Relaxed point defects in BaTi5O11 (P21/c)

Each is one defect in a periodic cell, named by the atoms that it adds and removes. Nearby atoms may have rearranged, and its site needn't be the most stable one. Unless it was free, the lattice is the bulk crystal's, which may come from another functional.

One O vacancy (Ba8O87Ti40, charge +2), loosely relaxed in r2SCAN:
135
Lattice="-6.4271 0 7.5809 -8.662 0 -7.5859 0 -14.092 0" pbc="T T T"
Ti -9.477 -2.281 -6.39
O -8.162 -0.99 -6.274
Ti -8.354 -9.277 -6.173
Ba -9.913 -12.916 -5.877
O -7.857 -5.797 -5.874
O -10.691 -1.472 -5.014
O -9.299 -10.402 -4.842
O -9.067 -3.436 -4.764
O -7.456 -12.905 -4.653
O -7.53 -8.532 -4.508
O -5.909 -1.111 -4.415
Ti -7.563 -4.631 -4.338
Ti -6.069 -11.913 -3.972
O -6.024 -5.83 -4.008
O -4.452 -10.644 -3.818
O -11.793 -3.497 -3.758
O -4.281 -3.441 -3.738
O -10.171 -8.306 -3.61
Ti -10.011 -2.365 -3.424
Ti -8.62 -9.572 -3.259
O -10.268 -12.932 -3.224
O -8.656 -5.702 -3.136
O -8.703 -1.112 -3.054
O -7.114 -10.744 -2.84
O -6.933 -3.685 -2.827
Ti -12.692 -4.773 -2.6
Ti -5.16 -4.743 -2.62
O -5.472 -12.759 -2.521
O -11.374 -6.043 -2.511
O -3.832 -6 -2.533
Ti -11.293 -11.657 -2.437
Ti -3.663 -11.636 -2.272
Ba -5.601 -8.189 -2.07
Ti -9.771 -6.935 -2.057
O -11.059 -1.293 -2.099
O -3.524 -1.267 -2.058
O -9.811 -10.493 -1.972
Ba -13.125 -8.202 -2.022
Ti -9.554 -14.047 -1.885
O -2.266 -10.438 -1.943
O -9.611 -3.434 -1.851
O -8.344 -8.381 -1.754
Ti -2.045 -13.987 -1.75
Ba -6.284 -1.229 -1.721
Ti -8.141 -4.6 -1.457
O -8.009 -13.119 -1.335
O -13.913 -5.585 -1.22
O -6.361 -5.587 -1.229
Ti -6.746 -11.83 -1.089
O -12.437 -10.742 -0.979
O -4.976 -10.747 -0.979
O -12.267 -3.641 -0.954
O -4.731 -3.628 -0.956
O -10.698 -8.118 -0.825
O -3.219 -8.072 -0.838
O -10.695 -12.802 -0.724
O -3.207 -12.686 -0.652
O -9.118 -5.914 -0.642
O -1.604 -5.858 -0.63
Ti -3.224 -2.454 -0.545
Ti -10.787 -2.422 -0.529
Ti -9.478 -9.345 -0.4
Ti -2.011 -9.284 -0.45
O -9.208 -1.254 -0.244
O -1.681 -1.216 -0.198
O -7.657 -10.582 -0.016
O -0.02 -10.502 0.019
O -15.009 -3.557 0.05
O -7.48 -3.583 0.041
O -5.857 -12.865 0.237
O -13.361 -12.8 0.232
Ti -11.683 -11.82 0.366
Ti -13.198 -4.749 0.381
Ti -5.677 -4.742 0.365
Ti -4.312 -11.617 0.574
O -13.433 -8.306 0.625
O -5.984 -8.221 0.611
O -4.316 -1.367 0.683
O -11.859 -1.341 0.665
O -11.937 -6.005 0.782
O -4.419 -5.988 0.788
O -10.442 -10.441 0.961
O -2.837 -10.396 0.952
O -10.146 -3.361 0.981
O -2.578 -3.371 0.969
O -8.745 -8.532 1.206
O -1.253 -8.363 1.182
Ti -8.365 -2.295 1.176
O -7.035 -1.035 1.296
Ti -6.981 -9.498 1.433
O -6.758 -5.753 1.721
Ba -8.758 -12.964 1.789
Ti -13.035 -0.086 1.789
Ti -5.437 -0.146 1.768
O -5.507 -10.685 1.853
O -12.818 -3.638 1.946
O -5.27 -3.635 1.946
Ti -12.798 -7.186 1.978
Ti -5.329 -7.128 1.991
Ba -9.499 -5.88 2.021
O -4.016 -12.793 2.084
O -11.553 -12.686 2.063
Ba -2.001 -5.825 2.055
Ti -3.788 -2.452 2.338
Ti -11.355 -2.434 2.339
O -11.245 -8.084 2.514
O -3.745 -8.042 2.519
Ti -9.932 -9.363 2.609
Ti -2.471 -9.305 2.645
O -9.579 -1.444 2.563
O -8.179 -10.428 2.833
O -7.948 -3.399 2.84
O -6.373 -13.06 3.012
O -6.453 -8.414 3.11
O -4.786 -1.172 3.177
Ti -6.437 -4.561 3.254
Ti -5.156 -11.826 3.419
O -4.913 -5.803 3.584
O -3.309 -10.594 3.743
O -9.066 -8.279 3.987
Ti -8.882 -2.27 4.165
Ti -7.495 -9.439 4.295
O -9.15 -12.917 4.437
O -7.537 -5.664 4.464
O -7.607 -1.045 4.596
O -6.031 -10.669 4.773
O -5.799 -3.658 4.774
O -4.38 -12.629 5.007
Ti -8.662 -6.858 5.517
O -8.484 -3.39 5.737
Ba -5.158 -1.148 5.833
O -7.254 -8.314 5.877
Ti -7.004 -4.57 6.149
O -6.895 -13.042 6.318
Ti -5.589 -11.75 6.418

One Ba vacancy (Ba7O88Ti40, charge -2), loosely relaxed in r2SCAN:
135
Lattice="-6.4271 0 7.5809 -8.662 0 -7.5859 0 -14.092 0" pbc="T T T"
O -8.632 -3.568 -7.533
Ti -9.528 -2.192 -6.396
O -8.117 -1.078 -6.349
Ti -8.084 -9.552 -6.151
O -7.885 -5.768 -5.859
O -6.593 -10.684 -5.759
Ti -6.676 -0.055 -5.798
Ti -6.448 -7.182 -5.564
O -10.724 -1.503 -5.008
O -9.281 -10.378 -4.775
O -9.067 -3.409 -4.743
O -7.467 -13.022 -4.563
O -7.529 -8.419 -4.461
O -5.943 -1.153 -4.424
Ti -7.589 -4.58 -4.336
Ti -6.213 -11.785 -4.194
O -6.036 -5.816 -3.999
O -4.293 -3.481 -3.759
O -11.83 -3.509 -3.746
O -10.165 -8.252 -3.59
Ti -9.991 -2.288 -3.404
Ti -8.624 -9.505 -3.263
O -10.262 -12.918 -3.179
O -8.665 -5.674 -3.124
O -8.712 -1.088 -2.988
O -7.12 -10.671 -2.832
O -6.936 -3.671 -2.814
O -5.489 -12.633 -2.59
Ti -12.709 -4.776 -2.6
Ti -5.165 -4.765 -2.622
O -11.39 -6.039 -2.487
O -3.841 -6.03 -2.512
Ti -11.276 -11.649 -2.398
Ti -3.741 -11.635 -2.365
O -11.08 -1.275 -2.08
O -3.555 -1.284 -2.082
O -9.801 -10.449 -1.961
O -2.257 -10.446 -1.96
Ba -13.115 -8.235 -2.041
Ba -5.566 -8.222 -2.039
Ti -9.78 -6.937 -2.047
Ti -9.611 -13.95 -1.824
O -9.618 -3.419 -1.849
Ba -6.292 -1.161 -1.759
Ti -2.063 -13.961 -1.747
O -8.322 -8.321 -1.721
Ti -8.156 -4.584 -1.448
O -8.01 -13.08 -1.308
Ti -6.666 -11.818 -1.167
O -13.928 -5.591 -1.22
O -6.378 -5.601 -1.225
O -4.917 -10.751 -0.965
O -12.483 -10.722 -0.99
O -12.288 -3.637 -0.957
O -4.747 -3.648 -0.962
O -10.68 -8.113 -0.808
O -3.134 -8.095 -0.826
O -10.736 -12.715 -0.682
O -3.21 -12.735 -0.71
O -9.136 -5.884 -0.625
O -1.592 -5.875 -0.629
Ti -3.26 -2.455 -0.54
Ti -10.797 -2.42 -0.519
Ti -9.412 -9.329 -0.394
Ti -1.877 -9.315 -0.384
O -1.699 -1.262 -0.252
O -9.227 -1.24 -0.204
O -7.59 -10.54 -0.052
O -7.485 -3.571 0.043
O -13.36 -12.879 0.173
O -5.811 -12.889 0.198
Ti -13.217 -4.754 0.379
Ti -5.672 -4.78 0.378
Ti -11.816 -11.662 0.501
Ti -4.172 -11.719 0.552
O -13.511 -8.221 0.618
O -5.938 -8.226 0.619
O -11.855 -1.375 0.662
O -4.339 -1.391 0.665
O -11.963 -5.98 0.794
O -4.404 -5.99 0.801
O -10.343 -10.455 0.94
O -2.849 -10.379 0.934
O -10.142 -3.378 0.97
O -2.623 -3.389 0.963
O -8.708 -8.505 1.209
O -1.166 -8.489 1.202
Ti -8.372 -2.286 1.178
O -7.049 -1.022 1.304
Ti -6.916 -9.537 1.444
Ba -8.788 -12.94 1.744
O -6.763 -5.776 1.718
O -5.472 -10.704 1.836
Ti -5.438 -0.127 1.772
O -5.29 -3.653 1.946
O -12.839 -3.634 1.943
Ti -5.293 -7.183 2.035
Ba -9.528 -5.875 2.026
Ba -1.965 -5.878 2.031
O -11.546 -12.795 2.062
O -4.014 -12.826 2.084
Ti -3.801 -2.476 2.349
Ti -11.376 -2.423 2.335
O -11.249 -8.057 2.47
O -3.691 -8.048 2.501
Ti -2.377 -9.359 2.596
Ti -9.924 -9.316 2.583
O -9.595 -1.453 2.562
O -8.158 -10.43 2.8
O -7.96 -3.416 2.835
O -6.368 -13.047 2.991
O -6.418 -8.431 3.111
O -4.805 -1.186 3.174
Ti -6.47 -4.599 3.251
Ti -5.102 -11.824 3.391
O -4.923 -5.827 3.593
O -10.814 -10.596 3.735
O -3.292 -10.57 3.751
O -9.058 -8.273 3.973
Ti -8.892 -2.276 4.173
Ti -7.513 -9.513 4.321
O -9.16 -12.931 4.405
O -7.551 -5.674 4.444
O -7.619 -1.079 4.585
O -6.021 -10.685 4.732
O -5.82 -3.671 4.77
O -4.369 -12.631 4.998
Ti -8.653 -6.91 5.535
O -8.515 -3.421 5.719
O -7.214 -8.31 5.827
Ba -5.179 -1.155 5.841
O -6.884 -13.083 6.176
Ti -7.023 -4.554 6.155
Ti -5.603 -11.812 6.416
O -6.464 -10.467 7.468

One Ti vacancy (Ba8O88Ti39, charge -4), loosely relaxed in r2SCAN:
135
Lattice="-6.4271 0 7.5809 -8.662 0 -7.5859 0 -14.092 0" pbc="T T T"
Ti -9.46 -2.277 -6.402
O -8.169 -1.089 -6.226
Ti -8.053 -9.537 -6.13
O -7.881 -5.77 -5.866
Ba -9.87 -12.927 -5.842
O -6.712 -10.602 -5.596
Ti -6.437 -7.192 -5.553
O -10.718 -1.475 -5.023
O -9.319 -10.395 -4.754
O -9.098 -3.464 -4.764
O -7.457 -13.02 -4.628
O -7.579 -8.35 -4.445
O -5.937 -1.197 -4.427
Ti -6.123 -11.784 -4.324
Ti -7.583 -4.607 -4.326
O -6.032 -5.81 -3.993
O -4.385 -10.575 -3.815
O -11.836 -3.508 -3.774
O -10.203 -8.273 -3.55
Ti -9.991 -2.318 -3.422
O -10.292 -12.887 -3.236
Ti -8.611 -9.502 -3.232
O -8.651 -5.676 -3.117
O -8.711 -1.129 -3.069
O -7.139 -10.653 -2.808
O -6.929 -3.669 -2.818
O -5.502 -12.609 -2.563
Ti -12.7 -4.777 -2.61
Ti -5.149 -4.75 -2.611
O -11.378 -6.03 -2.495
O -3.838 -6.027 -2.489
Ti -3.76 -11.66 -2.351
Ti -11.285 -11.671 -2.064
Ba -5.565 -8.22 -2.06
O -11.077 -1.306 -2.11
O -3.57 -1.304 -2.101
O -2.264 -10.441 -1.953
Ba -13.111 -8.241 -2.05
Ti -9.776 -6.967 -2.008
Ti -9.66 -13.935 -1.914
O -9.79 -10.45 -1.92
O -9.615 -3.437 -1.859
Ba -6.318 -1.144 -1.78
O -8.317 -8.305 -1.739
O -8.013 -13.089 -1.361
Ti -8.14 -4.595 -1.442
Ti -6.733 -11.796 -1.248
O -13.919 -5.599 -1.231
O -6.372 -5.598 -1.221
O -12.549 -10.69 -1.056
Ti -14.055 -11.798 -1.024
O -4.957 -10.697 -0.969
O -12.276 -3.649 -0.966
O -4.742 -3.64 -0.963
O -10.693 -12.851 -0.773
O -10.675 -8.098 -0.787
O -3.132 -8.107 -0.812
O -3.216 -12.704 -0.69
O -9.127 -5.878 -0.609
O -1.577 -5.887 -0.631
Ti -10.768 -2.444 -0.531
Ti -3.255 -2.407 -0.529
Ti -9.443 -9.379 -0.317
Ti -1.863 -9.32 -0.335
O -9.211 -1.276 -0.23
O -1.698 -1.21 -0.22
O -7.623 -10.532 -0.028
O -0.092 -10.548 -0.017
O -15.028 -3.566 0.019
O -7.479 -3.563 0.037
O -13.534 -13.044 0.181
O -5.844 -12.863 0.202
Ti -13.206 -4.774 0.371
Ti -5.655 -4.774 0.381
Ti -4.323 -11.644 0.536
O -13.489 -8.212 0.617
O -5.928 -8.218 0.614
O -11.852 -1.393 0.648
O -4.338 -1.374 0.656
O -11.946 -5.978 0.799
O -4.396 -5.978 0.803
O -2.815 -10.452 0.964
O -10.293 -10.35 1.006
O -10.134 -3.399 0.956
O -2.629 -3.383 0.956
O -1.191 -8.484 1.221
O -8.67 -8.445 1.223
Ti -8.378 -2.271 1.174
O -7.065 -1.001 1.303
Ti -6.94 -9.497 1.454
Ba -8.967 -12.858 1.605
Ti -12.928 -14.072 1.706
O -6.76 -5.764 1.718
O -5.472 -10.684 1.841
Ti -5.502 -0.061 1.796
O -12.846 -3.649 1.934
O -5.296 -3.634 1.942
Ba -9.52 -5.886 2.046
Ba -1.968 -5.906 2.027
O -3.991 -12.81 2.058
Ti -5.303 -7.189 2.055
O -11.537 -12.891 2.167
Ti -11.393 -2.44 2.336
Ti -3.811 -2.447 2.33
Ti -9.943 -9.351 2.548
O -3.707 -8.051 2.507
O -11.248 -8.032 2.521
O -9.599 -1.46 2.551
Ti -2.411 -9.388 2.671
O -8.17 -10.408 2.809
O -7.957 -3.416 2.836
O -6.347 -12.997 2.986
O -6.417 -8.41 3.102
Ti -6.468 -4.579 3.248
O -4.808 -1.163 3.164
Ti -5.041 -11.77 3.471
O -4.918 -5.822 3.585
O -3.297 -10.611 3.753
O -10.704 -3.507 3.811
O -9.009 -8.226 4.008
Ti -8.898 -2.256 4.178
O -9.182 -12.907 4.374
Ti -7.526 -9.549 4.367
O -7.546 -5.665 4.451
O -7.606 -1.074 4.578
O -6.005 -10.658 4.71
O -5.808 -3.668 4.761
O -4.375 -12.671 5.026
Ti -8.663 -6.962 5.512
O -8.499 -3.403 5.724
Ti -8.436 -13.908 5.8
Ba -5.173 -1.126 5.847
O -7.194 -8.335 5.871
Ti -7.045 -4.584 6.131
O -6.941 -13.027 6.186

One Ti vacancy (Ba8O88Ti39, charge -3, atomic moments summing to 0.8 μB), loosely relaxed in r2SCAN:
135
Lattice="-6.4271 0 7.5809 -8.662 0 -7.5859 0 -14.092 0" pbc="T T T"
Ti -9.457 -2.267 -6.414
O -8.161 -1.03 -6.29
Ti -8.081 -9.506 -6.136
O -7.878 -5.763 -5.869
Ba -9.894 -12.913 -5.826
O -6.758 -10.621 -5.613
Ti -6.434 -7.191 -5.553
O -10.705 -1.469 -5.026
O -9.335 -10.394 -4.753
O -9.071 -3.437 -4.772
O -7.47 -13.049 -4.585
O -7.592 -8.357 -4.452
O -5.908 -1.232 -4.383
Ti -6.142 -11.777 -4.347
Ti -7.582 -4.615 -4.32
O -6.027 -5.811 -3.995
O -11.825 -3.5 -3.774
O -10.206 -8.279 -3.549
Ti -9.983 -2.321 -3.424
O -10.302 -12.893 -3.222
Ti -8.621 -9.503 -3.234
O -8.649 -5.672 -3.123
O -8.709 -1.122 -3.058
O -7.142 -10.665 -2.826
O -6.922 -3.67 -2.817
O -5.492 -12.618 -2.578
Ti -12.685 -4.769 -2.61
Ti -5.148 -4.757 -2.605
O -11.372 -6.029 -2.497
O -3.835 -6.025 -2.496
Ti -3.762 -11.672 -2.365
Ti -11.288 -11.705 -2.068
Ba -5.572 -8.216 -2.06
O -11.072 -1.31 -2.104
O -3.534 -1.27 -2.082
O -2.283 -10.429 -1.957
Ba -13.109 -8.221 -2.042
Ti -9.772 -6.967 -2.003
Ti -9.65 -13.943 -1.888
O -9.81 -10.46 -1.921
O -9.608 -3.434 -1.857
Ti -2.013 -13.923 -1.745
O -8.32 -8.315 -1.736
Ba -6.296 -1.15 -1.748
O -8.014 -13.092 -1.353
Ti -8.136 -4.588 -1.441
Ti -6.73 -11.796 -1.259
O -13.914 -5.594 -1.232
O -6.365 -5.598 -1.22
O -12.589 -10.73 -1.017
O -4.951 -10.704 -0.986
O -12.269 -3.65 -0.964
O -4.735 -3.641 -0.962
O -10.718 -12.868 -0.761
O -10.677 -8.097 -0.79
O -3.147 -8.088 -0.812
O -3.207 -12.706 -0.687
O -9.118 -5.88 -0.612
O -1.576 -5.877 -0.625
Ti -10.775 -2.438 -0.529
Ti -3.253 -2.429 -0.533
Ti -9.449 -9.385 -0.328
Ti -1.889 -9.31 -0.34
O -9.213 -1.27 -0.226
O -1.697 -1.22 -0.211
O -7.613 -10.532 -0.043
O -0.117 -10.505 -0.049
O -15.018 -3.554 0.02
O -7.476 -3.562 0.039
O -13.532 -13 0.168
O -5.834 -12.869 0.188
Ti -13.204 -4.776 0.373
Ti -5.655 -4.78 0.387
Ti -4.324 -11.639 0.525
O -13.495 -8.207 0.615
O -5.93 -8.215 0.61
O -11.846 -1.409 0.675
O -4.329 -1.382 0.654
O -11.944 -5.983 0.8
O -4.394 -5.982 0.806
O -10.306 -10.359 0.991
O -2.825 -10.448 0.963
O -10.127 -3.4 0.967
O -2.601 -3.379 0.955
O -1.207 -8.477 1.224
O -8.671 -8.45 1.217
Ti -8.368 -2.273 1.176
O -7.061 -0.999 1.287
Ti -6.947 -9.491 1.442
Ba -8.988 -12.853 1.611
O -6.757 -5.761 1.72
O -5.475 -10.683 1.829
Ti -12.937 -0.081 1.838
Ti -5.499 -0.059 1.778
O -12.823 -3.653 1.938
O -5.284 -3.637 1.944
Ba -9.505 -5.898 2.045
Ba -1.966 -5.905 2.036
O -11.592 -12.901 2.097
O -3.989 -12.807 2.055
Ti -5.306 -7.192 2.051
Ti -11.353 -2.494 2.338
Ti -3.804 -2.439 2.324
Ti -9.952 -9.362 2.522
O -11.256 -8.041 2.521
O -3.715 -8.049 2.517
O -9.583 -1.456 2.559
Ti -2.422 -9.385 2.676
O -8.172 -10.405 2.806
O -7.942 -3.398 2.844
O -6.352 -13.001 2.97
O -6.421 -8.418 3.108
O -4.803 -1.159 3.153
Ti -6.455 -4.58 3.251
Ti -5.036 -11.78 3.431
O -4.916 -5.821 3.589
O -10.809 -10.608 3.732
O -3.314 -10.606 3.765
O -10.681 -3.506 3.828
O -9.024 -8.224 4.001
Ti -8.873 -2.249 4.181
O -9.129 -12.911 4.398
Ti -7.568 -9.506 4.352
O -7.54 -5.66 4.456
O -7.588 -1.057 4.595
O -6.032 -10.676 4.72
O -5.8 -3.664 4.762
O -4.394 -12.657 5.002
Ti -8.659 -6.947 5.526
O -8.488 -3.399 5.725
Ba -5.149 -1.144 5.819
O -7.203 -8.324 5.869
Ti -7.035 -4.583 6.133
O -6.875 -13.09 6.339
Ti -5.494 -11.666 6.412

One interstitial O atom (Ba8O89Ti40, charge -2), loosely relaxed in r2SCAN:
137
Lattice="-6.4271 0 7.5809 -8.662 0 -7.5859 0 -14.092 0" pbc="T T T"
Ti -9.469 -2.297 -6.379
Ti -8.058 -9.708 -6.244
O -8.15 -1.051 -6.23
O -7.89 -5.794 -5.87
Ba -9.901 -12.975 -5.784
Ti -6.477 -7.243 -5.592
O -6.318 -10.48 -5.483
O -10.697 -1.467 -4.994
O -9.267 -10.434 -4.827
O -9.07 -3.43 -4.747
O -7.417 -13.041 -4.621
O -7.554 -8.41 -4.458
O -5.84 -1.199 -4.393
Ti -7.577 -4.63 -4.319
Ti -6.171 -11.818 -4.134
O -6.045 -5.817 -3.992
O -11.82 -3.511 -3.752
O -10.177 -8.284 -3.604
Ti -9.956 -2.272 -3.392
Ti -8.592 -9.481 -3.305
O -10.318 -12.972 -3.174
O -8.655 -5.687 -3.111
O -8.717 -1.075 -2.994
O -7.142 -10.707 -2.812
O -6.937 -3.671 -2.819
O -3.867 -6.007 -2.564
Ti -12.694 -4.782 -2.609
Ti -5.167 -4.746 -2.624
O -5.464 -12.646 -2.539
O -11.382 -6.056 -2.507
Ti -11.27 -11.65 -2.325
Ti -3.709 -11.613 -2.317
Ba -5.567 -8.209 -2.084
O -3.523 -1.251 -2.053
O -9.806 -10.464 -2.011
O -2.303 -10.371 -1.974
Ba -13.17 -8.221 -2.042
Ti -9.785 -6.966 -2.016
O -11.069 -1.314 -2.038
O -8.333 -8.345 -1.754
O -9.591 -3.433 -1.841
Ba -6.302 -1.163 -1.765
Ti -9.676 -13.948 -1.708
Ti -2.058 -13.936 -1.733
Ti -8.122 -4.616 -1.434
O -8.007 -13.105 -1.305
Ti -6.711 -11.828 -1.179
O -13.932 -5.595 -1.227
O -6.365 -5.588 -1.213
O -12.478 -10.734 -1.015
O -4.947 -10.702 -0.97
O -12.254 -3.687 -0.951
O -4.724 -3.624 -0.953
O -10.702 -8.139 -0.837
O -3.176 -8.001 -0.84
O -10.673 -12.693 -0.707
O -3.186 -12.695 -0.655
O -9.13 -5.902 -0.617
O -1.612 -5.811 -0.624
Ti -10.751 -2.521 -0.519
Ti -3.236 -2.427 -0.514
Ti -9.469 -9.411 -0.406
Ti -1.884 -9.241 -0.373
O -9.238 -1.246 -0.19
O -1.68 -1.21 -0.178
O -7.635 -10.56 -0.057
O -13 -13.328 0.035
O -7.463 -3.56 0.039
O -15.011 -3.549 0.044
O -5.822 -12.866 0.207
Ti -13.201 -4.792 0.39
Ti -5.652 -4.736 0.384
Ti -4.289 -11.614 0.548
Ti -12.125 -11.671 0.617
O -13.47 -8.305 0.608
O -5.976 -8.2 0.581
O -14.163 -11.534 0.724
O -11.832 -1.506 0.708
O -4.311 -1.367 0.68
O -11.963 -6.025 0.781
O -4.404 -5.971 0.799
O -10.389 -10.472 0.906
O -2.802 -10.414 0.92
O -10.075 -3.427 0.991
O -2.589 -3.375 0.983
O -8.751 -8.521 1.166
O -1.186 -8.474 1.228
Ti -8.345 -2.283 1.199
O -7.034 -1.004 1.286
Ti -6.978 -9.495 1.412
Ba -8.827 -12.899 1.728
O -6.761 -5.748 1.716
Ti -12.933 -0.154 1.716
O -5.484 -10.662 1.814
Ti -5.451 -0.092 1.773
O -5.268 -3.626 1.944
Ti -5.327 -7.166 1.998
Ba -9.526 -5.918 2.049
Ba -1.981 -5.884 2.047
O -12.816 -3.683 1.956
O -11.52 -12.806 2.078
O -3.996 -12.789 2.065
Ti -11.335 -2.497 2.356
Ti -3.794 -2.456 2.364
Ti -10.006 -9.373 2.529
O -11.267 -8.05 2.477
O -3.727 -8.065 2.485
Ti -2.391 -9.318 2.602
O -9.564 -1.454 2.573
O -8.184 -10.408 2.77
O -7.912 -3.362 2.85
O -6.355 -13.014 2.969
O -6.464 -8.398 3.055
O -4.787 -1.155 3.175
Ti -6.456 -4.588 3.262
Ti -5.096 -11.771 3.416
O -4.923 -5.826 3.585
O -3.265 -10.614 3.725
O -10.76 -10.616 3.78
O -9.11 -8.251 3.917
O -10.659 -3.498 3.854
Ti -8.856 -2.242 4.188
Ti -7.606 -9.425 4.286
O -9.123 -12.902 4.434
O -7.564 -5.595 4.443
O -7.592 -1.028 4.613
O -6.058 -10.645 4.685
O -5.786 -3.662 4.767
O -4.431 -12.596 4.996
Ti -8.696 -6.868 5.555
O -7.273 -8.158 5.711
O -8.474 -3.363 5.748
Ba -5.15 -1.133 5.838
Ti -7.011 -4.548 6.135
O -6.904 -13.024 6.351
Ti -5.651 -11.679 6.39
O -6.589 -10.056 7.128

One interstitial O atom (Ba8O89Ti40, charge -1, atomic moments summing to 0.9 μB), loosely relaxed in r2SCAN:
137
Lattice="-6.4271 0 7.5809 -8.662 0 -7.5859 0 -14.092 0" pbc="T T T"
O -8.434 -11.46 -6.91
Ti -9.471 -2.314 -6.385
O -8.163 -1.036 -6.258
Ti -8.069 -9.667 -6.196
O -7.879 -5.788 -5.868
Ba -10.039 -13.092 -5.682
Ti -6.46 -7.236 -5.593
O -10.706 -1.503 -4.994
O -9.297 -10.424 -4.75
O -9.06 -3.428 -4.749
O -7.445 -13.012 -4.631
O -7.545 -8.46 -4.482
O -5.896 -1.175 -4.412
Ti -7.565 -4.633 -4.316
Ti -6.168 -11.797 -4.174
O -6.037 -5.818 -3.99
O -11.808 -3.516 -3.752
O -10.169 -8.263 -3.59
Ti -9.97 -2.303 -3.39
Ti -8.608 -9.488 -3.274
O -10.313 -12.949 -3.129
O -8.653 -5.681 -3.118
O -8.724 -1.068 -3.006
O -7.127 -10.698 -2.839
O -6.932 -3.667 -2.818
O -5.468 -12.635 -2.562
O -3.853 -6.006 -2.554
Ti -12.696 -4.778 -2.604
Ti -5.16 -4.744 -2.62
O -11.381 -6.048 -2.493
Ti -11.288 -11.629 -2.34
Ti -3.713 -11.623 -2.342
Ba -5.561 -8.199 -2.068
O -11.074 -1.302 -2.061
O -3.531 -1.265 -2.06
O -9.807 -10.454 -1.967
O -2.282 -10.393 -1.957
Ba -13.145 -8.221 -2.021
Ti -9.779 -6.943 -2.014
O -9.595 -3.424 -1.841
Ba -6.289 -1.167 -1.767
Ti -9.618 -13.985 -1.732
Ti -2.047 -13.943 -1.745
O -8.318 -8.329 -1.733
Ti -8.129 -4.592 -1.438
O -7.997 -13.102 -1.323
Ti -6.697 -11.818 -1.197
O -13.926 -5.591 -1.226
O -6.361 -5.589 -1.22
O -4.94 -10.709 -0.976
O -12.259 -3.669 -0.954
O -4.726 -3.63 -0.953
O -12.494 -10.747 -0.945
O -10.677 -8.123 -0.812
O -3.161 -8.018 -0.818
O -10.651 -12.709 -0.654
O -3.189 -12.696 -0.666
O -9.125 -5.884 -0.617
O -1.602 -5.82 -0.629
Ti -10.787 -2.469 -0.522
Ti -3.231 -2.436 -0.53
Ti -9.417 -9.364 -0.396
Ti -1.925 -9.259 -0.388
O -9.234 -1.234 -0.205
O -1.682 -1.221 -0.189
O -7.595 -10.539 -0.062
O -15.01 -3.553 0.041
O -7.469 -3.562 0.042
O -13.16 -13.057 0.133
O -5.827 -12.866 0.199
Ti -13.194 -4.787 0.39
Ti -5.655 -4.757 0.376
Ti -4.291 -11.63 0.539
Ti -11.808 -11.727 0.552
O -13.47 -8.284 0.62
O -5.945 -8.211 0.602
O -11.857 -1.428 0.672
O -4.312 -1.374 0.677
O -11.956 -6.02 0.78
O -4.398 -5.977 0.804
O -10.304 -10.483 0.927
O -2.806 -10.418 0.924
O -10.11 -3.392 0.978
O -2.586 -3.384 0.975
O -8.708 -8.503 1.191
O -1.175 -8.512 1.235
Ti -8.357 -2.29 1.192
O -7.035 -1.018 1.285
Ti -6.944 -9.509 1.424
O -6.757 -5.758 1.718
Ti -13 -0.111 1.743
Ba -8.75 -12.924 1.758
O -5.473 -10.685 1.835
Ti -5.439 -0.126 1.765
O -12.861 -10.645 1.895
O -12.814 -3.664 1.945
O -5.275 -3.637 1.943
Ti -5.308 -7.167 2.017
Ba -9.53 -5.895 2.037
Ba -1.965 -5.887 2.039
O -11.487 -12.83 2.103
O -4.007 -12.81 2.063
Ti -11.357 -2.465 2.345
Ti -3.796 -2.477 2.358
O -11.26 -8.074 2.467
O -3.708 -8.058 2.496
Ti -9.944 -9.337 2.568
Ti -2.369 -9.314 2.612
O -9.575 -1.45 2.564
O -8.157 -10.412 2.792
O -7.933 -3.381 2.837
O -6.344 -13.047 2.99
O -6.436 -8.412 3.088
Ti -6.454 -4.583 3.249
O -4.785 -1.174 3.173
Ti -5.094 -11.813 3.423
O -4.92 -5.821 3.589
O -3.262 -10.615 3.747
O -10.792 -10.606 3.752
O -10.686 -3.473 3.839
O -9.09 -8.262 3.938
Ti -8.874 -2.25 4.177
Ti -7.541 -9.453 4.297
O -9.132 -12.906 4.421
O -7.559 -5.615 4.446
O -7.601 -1.049 4.596
O -6.039 -10.688 4.695
O -5.792 -3.659 4.762
O -4.382 -12.615 5.016
Ti -8.668 -6.859 5.539
O -7.265 -8.178 5.731
O -8.481 -3.375 5.74
Ba -5.149 -1.121 5.834
Ti -7.005 -4.548 6.129
O -6.879 -13.059 6.232
Ti -5.627 -11.708 6.428
O -6.452 -9.948 7.056
